Relaxed surfaces of CrAlO3 (R32)

Miller indices refer to the conventional cell with roughly a = 4.9 Å, c = 13.3 Å. A slab's termination, or an adsorbate's site, needn't be the most stable one. Unless it was free, the lattice is the bulk crystal's, which may come from another functional.

A (0001) slab (12 Al, 12 Cr and 36 O atoms), relaxed in r2SCAN with the first 24 atoms held:
60
Lattice="4.8813 0 0 0 8.446 0 0 0 27.0605" pbc="T T F"
Cr 0.001 2.803 11.114
Cr 2.441 7.026 11.114
Al 2.441 1.397 11.543
Al 0 5.62 11.543
O 0.78 1.453 12.414
O 3.319 2.804 12.414
O 0.78 4.155 12.415
O 3.221 5.676 12.414
O 0.879 7.027 12.414
O 3.221 8.378 12.415
Al 2.441 4.21 13.286
Al 0 8.433 13.286
Cr 0.001 2.804 13.715
Cr 2.441 7.027 13.715
O 4.162 1.233 14.617
O 1.721 2.964 14.615
O 3.88 4.21 14.616
O 1.721 5.456 14.617
O 4.162 7.187 14.615
O 1.439 8.433 14.616
Cr 2.441 1.393 15.517
Cr 0.001 5.616 15.517
Al 2.441 4.21 15.946
Al 0 8.433 15.946
Al 4.88 2.806 7.927
Al 2.439 7.029 7.927
O 3.287 0.052 8.007
O 0.85 1.34 8.009
O 3.184 2.804 8.008
O 0.846 4.275 8.007
O 3.29 5.563 8.009
O 0.744 7.027 8.008
Al 2.44 1.398 8.893
Al 0 5.621 8.893
Cr 2.441 4.214 9.175
Cr 0 8.437 9.175
O 1.715 0.131 10.193
O 3.901 1.402 10.193
O 1.707 2.659 10.195
O 4.156 4.354 10.193
O 1.461 5.625 10.193
O 4.148 6.882 10.195
O 3.221 0.019 16.821
O 0.858 1.404 16.824
O 3.242 2.757 16.823
O 0.78 4.242 16.821
O 3.299 5.627 16.824
O 0.801 6.98 16.823
Al 0.001 2.8 17.82
Al 2.442 7.023 17.82
Cr 2.442 1.393 18.044
Cr 0.002 5.616 18.044
O 4.091 1.515 19.012
O 1.509 2.766 19.005
O 4.167 4.125 19.012
O 1.65 5.738 19.012
O 3.95 6.989 19.005
O 1.726 8.348 19.012
Cr 2.446 4.207 19.51
Cr 0.005 8.43 19.51

A (01-12) slab (8 Al, 8 Cr and 24 O atoms), relaxed in r2SCAN:
40
Lattice="4.8813 0 0 0 5.2247 0 0 0 27.2344" pbc="T T F"
O 0.853 1.305 7.216
O 1.712 3.882 7.271
Cr 0.117 4.794 7.613
Al 2.327 2.189 7.715
O 3.339 0.678 8.197
O 3.878 3.243 8.18
Cr 4.872 1.749 8.946
Al 2.468 4.414 8.944
O 1.707 2.6 9.401
O 0.773 5.147 9.411
O 3.222 4.354 10.671
O 4.147 1.681 10.785
Al 4.867 5.119 11.127
Cr 2.439 2.535 11.162
O 1.428 1.01 11.832
O 0.869 3.632 11.847
Al 4.873 2.136 12.549
Cr 2.432 4.724 12.534
O 4.151 0.345 12.891
O 3.222 2.908 12.987
O 0.782 2.078 14.247
O 1.71 4.641 14.343
Cr 4.873 0.262 14.7
Al 2.433 2.85 14.686
O 3.31 1.354 15.388
O 3.869 3.976 15.402
Cr 4.879 2.451 16.073
Al 2.426 5.092 16.108
O 1.706 3.305 16.45
O 0.781 0.631 16.564
O 4.147 2.386 17.833
O 3.213 5.063 17.824
Al 0.028 0.572 18.29
Cr 2.431 3.237 18.289
O 0.898 4.308 19.037
O 1.438 1.743 19.054
Al 4.767 2.797 19.52
Cr 2.558 0.192 19.622
O 4.152 1.104 19.964
O 3.294 3.681 20.018

A (11-20) slab (12 Al, 12 Cr and 36 O atoms), relaxed in r2SCAN with the first 24 atoms held:
60
Lattice="5.2247 0 0 0.6781 7.1179 0 0 0 28.3636" pbc="T T F"
O 4.497 1.139 11.363
O 1.406 5.979 11.363
O 2.951 3.559 11.461
O 0.339 3.559 12.021
O 1.941 1.05 12.303
O 3.962 6.068 12.303
Al 3.733 0.716 13.023
Cr 1.855 2.859 13.024
Cr 4.047 4.258 13.024
Al 2.17 6.402 13.023
O 3.679 2.42 13.803
O 2.224 4.698 13.803
O 0 0 13.902
O 2.612 0 14.462
O 1.01 2.509 14.744
O 4.892 4.609 14.744
Cr 1.096 0.699 15.464
Al 4.443 2.843 15.464
Al 1.46 4.275 15.464
Cr 4.807 6.418 15.464
O 4.497 1.139 16.244
O 1.406 5.979 16.244
O 2.951 3.559 16.342
O 0.339 3.559 16.903
O 0.339 3.559 7.2
O 1.975 1.036 7.49
O 3.928 6.083 7.49
Cr 1.727 2.823 8.101
Cr 4.175 4.295 8.101
Al 3.633 0.665 8.253
Al 2.27 6.453 8.253
O 3.708 2.402 8.873
O 2.194 4.716 8.873
O 0 0 8.987
O 2.612 0 9.703
O 1.041 2.521 9.873
O 4.862 4.597 9.873
Al 4.424 2.844 10.549
Al 1.478 4.274 10.549
Cr 1.078 0.719 10.608
Cr 4.824 6.399 10.608
O 1.918 1.044 17.19
O 3.985 6.074 17.19
Al 3.709 0.718 17.895
Cr 1.83 2.861 17.921
Cr 4.073 4.257 17.921
Al 2.195 6.4 17.894
O 3.661 2.416 18.62
O 2.243 4.702 18.62
O 0.001 0 18.795
O 2.613 0 19.342
O 0.972 2.539 19.707
O 4.933 4.579 19.704
Cr 1.028 0.685 20.326
Al 4.264 2.794 20.316
Al 1.644 4.324 20.316
Cr 4.876 6.431 20.325
O 4.542 1.143 21.037
O 1.363 5.974 21.038
O 2.955 3.561 21.155

A (11-23) slab (20 Al, 20 Cr and 60 O atoms), relaxed in r2SCAN with the first 32 atoms held:
100
Lattice="8.446 0 0 -2.8211 10.0685 0 0 0 24.7459" pbc="T T F"
O 2.872 3.928 10.38
O 5.574 3.928 10.38
O 1.461 8.962 10.38
O 4.164 8.962 10.38
O 0 3.976 10.465
O -1.411 9.01 10.465
Cr 1.411 0.836 11.202
Cr 0 5.87 11.202
Al 7.04 0.461 11.409
Al 5.63 5.495 11.409
O 7.04 2.322 12.023
O 5.629 7.356 12.023
O 1.57 2.458 12.27
O 4.063 2.459 12.269
Al 2.816 3.971 12.254
O 0.16 7.492 12.27
O 2.653 7.493 12.269
Al 1.406 9.005 12.254
O 0.059 0.077 12.514
O 2.762 0.077 12.514
Cr 0 3.596 12.463
O -1.351 5.111 12.514
O 1.351 5.111 12.514
Cr -1.411 8.63 12.463
O 5.634 0.125 12.6
O 4.223 5.159 12.6
Cr 5.634 2.019 13.337
Cr 4.224 7.054 13.337
Al 2.817 1.644 13.544
Al 1.407 6.678 13.544
O 2.817 3.505 14.157
O 1.406 8.539 14.157
O 6.995 0.044 7.702
O 5.585 5.079 7.702
Al 5.744 3.389 7.779
Al 4.334 8.424 7.779
O 1.556 0.172 7.977
O 3.999 0.155 8.046
O 0.145 5.206 7.977
O 2.588 5.19 8.046
Cr 0.05 1.262 8.225
Al 2.801 1.525 8.208
O 1.414 2.651 8.174
Cr -1.36 6.296 8.224
Al 1.39 6.559 8.208
O 0.004 7.685 8.174
O 7.142 2.687 8.335
O 4.173 2.82 8.255
O 5.732 7.721 8.335
O 2.763 7.854 8.255
Al 1.303 4.198 9.064
Cr 4.083 4.798 9.074
Al -0.107 9.232 9.064
Cr 2.672 9.832 9.074
O 2.828 1.188 10.006
O 1.418 6.222 10.006
O -0.158 1.279 10.136
O -1.568 6.313 10.136
O 5.771 1.293 10.182
Al 7.068 2.778 10.181
O 4.36 6.327 10.182
Al 5.658 7.812 10.181
Cr 4.211 2.454 10.369
Cr 2.8 7.489 10.369
Al 0.017 0.082 14.366
O 5.797 3.632 14.424
O -0.153 3.662 14.438
Al -1.394 5.116 14.366
O -1.564 8.696 14.438
O 4.386 8.666 14.424
O 4.284 1.239 14.598
O 7 1.225 14.625
Cr 4.218 4.769 14.555
O 2.874 6.273 14.598
O 5.589 6.26 14.625
Cr 2.808 9.804 14.555
O 1.396 1.291 14.743
O -0.014 6.325 14.743
Cr 1.458 3.238 15.633
Cr 0.048 8.272 15.633
Al 7.131 2.743 15.695
Al 5.721 7.777 15.695
Al 4.168 1.233 16.422
O 7.013 4.601 16.432
Al 2.757 6.268 16.422
O 5.602 9.635 16.432
O 4.07 4.906 16.498
O 2.659 9.941 16.498
Cr 1.429 0.956 16.648
O 1.543 4.879 16.622
Cr 0.019 5.99 16.648
O 0.132 9.913 16.622
O 0.086 2.364 16.74
O -1.324 7.398 16.74
O 2.774 2.3 16.808
O 1.364 7.335 16.808
O 5.597 2.413 16.867
O 4.186 7.447 16.867
Cr 5.448 4.17 17.272
Cr 4.037 9.204 17.272
